Relaxed point defects in Ra3Pd8 (P-4m2)

Each is one defect in a periodic cell, named by the atoms that it adds and removes. Nearby atoms may have rearranged, and its site needn't be the most stable one. Unless it was free, the lattice is the bulk crystal's, which may come from another functional.

One interstitial H atom (HPd8Ra3), relaxed in r2SCAN with the lattice free:
12
Lattice="5.6343 0 -0.0001 5.6343 5.6343 -0.0001 11.2687 0 8.2605" pbc="T T T"
H 2.832 2.803 0.011
Pd 8.466 1.353 1.163
Pd 8.466 4.254 1.163
Ra 5.649 2.803 1.712
Pd 12.683 5.621 3.15
Pd 15.519 5.621 3.15
Ra 8.466 2.803 4.141
Pd 11.284 1.386 5.132
Pd 11.284 4.221 5.132
Ra 19.735 5.621 6.57
Pd 12.65 2.803 7.119
Pd 15.551 2.804 7.119
